Relaxed structures: Im-3m Cr(100) on P21/c Ag2SiS3(001)

5 cells of Cr(100) on 1 of Ag2SiS3(001), with [02-1] along [100]; the film is strained by +0.2% and −0.2% in the plane and +0.0% along its normal. The learned potential PET-MAD placed the film on the substrate, for up to three pairs of terminations. DFT then relaxed up to 6 Å on each side of the interface, with the rest of the substrate held and the rest of the film rigid, and the same atoms of each slab alone.

The interface (Ag16Cr40S24Si8), relaxed in r2SCAN+rVV10:
88
Lattice="6.5875 0 0 0 6.6115 0 0 0 46.08" pbc="T T F"
Ag 4.303 3.221 6.792
S 2.569 4.848 6.927
S 6.163 1.689 6.952
Ag 0.416 3.919 7.794
S 3.099 1.187 8.584
Si 3.235 5.642 8.746
Si 5.276 1.073 8.75
S 5.388 5.536 9.02
Ag 1.721 2.577 10.168
S 5.896 2.011 10.522
S 2.267 4.996 10.501
Ag 0.806 0.223 11.69
Ag 4.195 3.529 11.659
S 2.739 1.676 12.787
S 5.68 5.317 12.838
Ag 3.27 5.88 13.318
S 6.185 2.176 14.279
Si 1.756 2.28 14.538
Si 6.295 4.332 14.576
S 1.866 4.436 14.835
Ag 4.781 0.731 15.796
S 2.371 1.294 16.275
S 5.312 4.935 16.327
Ag 0.658 6.388 17.424
Ag 3.855 3.083 17.455
S 5.789 1.629 18.551
S 2.142 4.6 18.603
Ag 6.32 4.037 19.083
S 2.647 1.13 20.043
Si 4.806 1.026 20.302
Si 2.757 5.585 20.34
S 4.916 5.482 20.599
Ag 1.243 2.574 21.56
S 5.421 2.011 22.04
S 1.774 4.982 22.091
Ag 0.318 0.223 23.219
Ag 3.708 3.529 23.188
Ag 4.173 6.452 24.125
S 2.022 2.519 24.749
S 5.488 4.325 24.836
S 1.921 6.037 25.247
Si 0.946 4.179 25.347
S 5.705 1.136 25.755
Ag 4.482 2.901 27.008
Ag 3.525 5.516 27.106
Si 5.721 0.207 27.637
S 0.68 4.157 27.652
S 2.049 1.435 27.96
Cr 0.038 2.246 28.944
Cr 1.24 6.106 28.941
Cr 2.531 3.523 28.993
Cr 5.349 4.813 29.008
Cr 3.93 0.869 29.12
Cr 5.924 0.217 30.478
Cr 1.954 1.525 30.504
Cr 4.603 2.862 30.48
Cr 3.286 5.486 30.486
Cr 0.644 4.171 30.566
Cr 3.946 0.868 31.985
Cr 6.578 2.184 31.973
Cr 2.635 3.507 31.975
Cr 5.259 4.838 31.977
Cr 1.315 6.163 31.968
Cr 5.926 0.205 33.45
Cr 1.972 1.529 33.448
Cr 4.607 2.852 33.45
Cr 0.655 4.174 33.467
Cr 3.291 5.495 33.454
Cr 3.949 0.868 34.93
Cr 6.584 2.19 34.93
Cr 2.631 3.513 34.93
Cr 5.266 4.835 34.93
Cr 1.314 6.157 34.93
Cr 5.925 0.207 36.406
Cr 1.973 1.529 36.406
Cr 4.607 2.851 36.406
Cr 0.655 4.174 36.406
Cr 3.29 5.496 36.406
Cr 3.949 0.868 37.88
Cr 6.584 2.19 37.88
Cr 2.631 3.513 37.88
Cr 5.266 4.835 37.88
Cr 1.314 6.157 37.88
Cr 5.925 0.207 39.356
Cr 1.973 1.529 39.356
Cr 4.607 2.851 39.356
Cr 0.655 4.174 39.356
Cr 3.29 5.496 39.356

The strained slab of Im-3m Cr(100) alone (Cr40), relaxed in r2SCAN+rVV10:
40
Lattice="6.5875 0 0 0 6.6115 0 0 0 24" pbc="T T F"
Cr 3.957 0.868 6.831
Cr 0.005 2.191 6.831
Cr 2.64 3.513 6.831
Cr 5.275 4.835 6.831
Cr 1.322 6.157 6.831
Cr 5.934 0.207 8.295
Cr 1.981 1.529 8.295
Cr 4.616 2.852 8.295
Cr 0.664 4.174 8.295
Cr 3.299 5.496 8.295
Cr 3.957 0.868 9.786
Cr 0.005 2.191 9.786
Cr 2.64 3.513 9.786
Cr 5.275 4.835 9.786
Cr 1.322 6.157 9.786
Cr 5.934 0.207 11.263
Cr 1.981 1.529 11.263
Cr 4.616 2.852 11.263
Cr 0.664 4.174 11.263
Cr 3.299 5.496 11.263
Cr 3.957 0.868 12.738
Cr 0.005 2.191 12.738
Cr 2.64 3.513 12.738
Cr 5.275 4.835 12.738
Cr 1.322 6.157 12.738
Cr 5.934 0.207 14.213
Cr 1.981 1.529 14.213
Cr 4.616 2.852 14.213
Cr 0.664 4.174 14.213
Cr 3.299 5.496 14.213
Cr 3.957 0.868 15.688
Cr 0.005 2.191 15.688
Cr 2.64 3.513 15.688
Cr 5.275 4.835 15.688
Cr 1.322 6.157 15.688
Cr 5.934 0.207 17.163
Cr 1.981 1.529 17.163
Cr 4.616 2.852 17.163
Cr 0.664 4.174 17.163
Cr 3.299 5.496 17.163

The interface (Ag16Cr40S24Si8), relaxed in r2SCAN+rVV10:
88
Lattice="6.5875 0 0 0 6.6115 0 0 0 46.08" pbc="T T F"
Ag 1.052 6.537 6.721
S 6.018 1.668 6.797
S 2.569 4.672 6.941
Ag 0.326 3.821 7.728
S 3.085 1.165 8.503
Si 5.247 1.034 8.637
Si 3.2 5.605 8.708
S 5.347 5.491 8.95
Ag 1.731 2.574 10.093
S 5.893 2.005 10.387
S 2.252 4.991 10.481
Ag 0.806 0.223 11.611
Ag 4.195 3.529 11.579
S 2.739 1.676 12.707
S 5.68 5.317 12.759
Ag 3.27 5.88 13.239
S 6.185 2.176 14.199
Si 1.756 2.28 14.458
Si 6.295 4.332 14.496
S 1.866 4.436 14.755
Ag 4.781 0.731 15.716
S 2.371 1.294 16.196
S 5.312 4.935 16.247
Ag 0.658 6.388 17.344
Ag 3.855 3.083 17.375
S 5.789 1.629 18.471
S 2.142 4.6 18.523
Ag 6.32 4.037 19.003
S 2.647 1.13 19.963
Si 4.806 1.026 20.223
Si 2.757 5.585 20.26
S 4.916 5.482 20.52
Ag 1.243 2.574 21.48
S 5.421 2.011 21.96
S 1.774 4.982 22.012
Ag 0.318 0.223 23.139
Ag 3.708 3.529 23.108
S 2.304 1.581 24.221
S 5.293 5.27 24.239
Ag 2.926 5.883 24.54
S 5.56 1.966 25.326
Si 6.075 3.971 25.636
S 1.577 4.275 25.853
Si 2.062 2.179 26.261
Ag 0.217 0.858 27.308
Ag 4.201 1.956 27.398
S 5.662 4.474 27.788
S 2.856 5.898 28.185
Cr 2.231 1.362 29.072
Cr 3.658 3.945 29.188
Cr 0.881 5.211 29.212
Cr 4.915 6.481 29.186
Cr 6.216 2.685 29.291
Cr 0.291 0.621 30.655
Cr 4.252 1.931 30.652
Cr 1.613 3.272 30.689
Cr 2.913 5.921 30.683
Cr 5.55 4.592 30.776
Cr 2.269 1.28 32.134
Cr 6.224 2.592 32.184
Cr 3.581 3.92 32.168
Cr 0.958 5.25 32.17
Cr 4.901 6.57 32.166
Cr 0.296 0.615 33.637
Cr 4.245 1.933 33.638
Cr 1.614 3.258 33.646
Cr 2.928 5.905 33.632
Cr 5.564 4.58 33.664
Cr 2.271 1.275 35.121
Cr 6.224 2.597 35.121
Cr 3.589 3.919 35.121
Cr 0.954 5.242 35.121
Cr 4.906 6.564 35.121
Cr 0.295 0.613 36.596
Cr 4.248 1.936 36.596
Cr 1.613 3.258 36.596
Cr 5.565 4.58 36.596
Cr 2.93 5.903 36.596
Cr 2.271 1.275 38.071
Cr 6.224 2.597 38.071
Cr 3.589 3.919 38.071
Cr 0.954 5.242 38.071
Cr 4.906 6.564 38.071
Cr 0.295 0.613 39.546
Cr 4.248 1.936 39.546
Cr 1.613 3.258 39.546
Cr 5.565 4.58 39.546
Cr 2.93 5.903 39.546
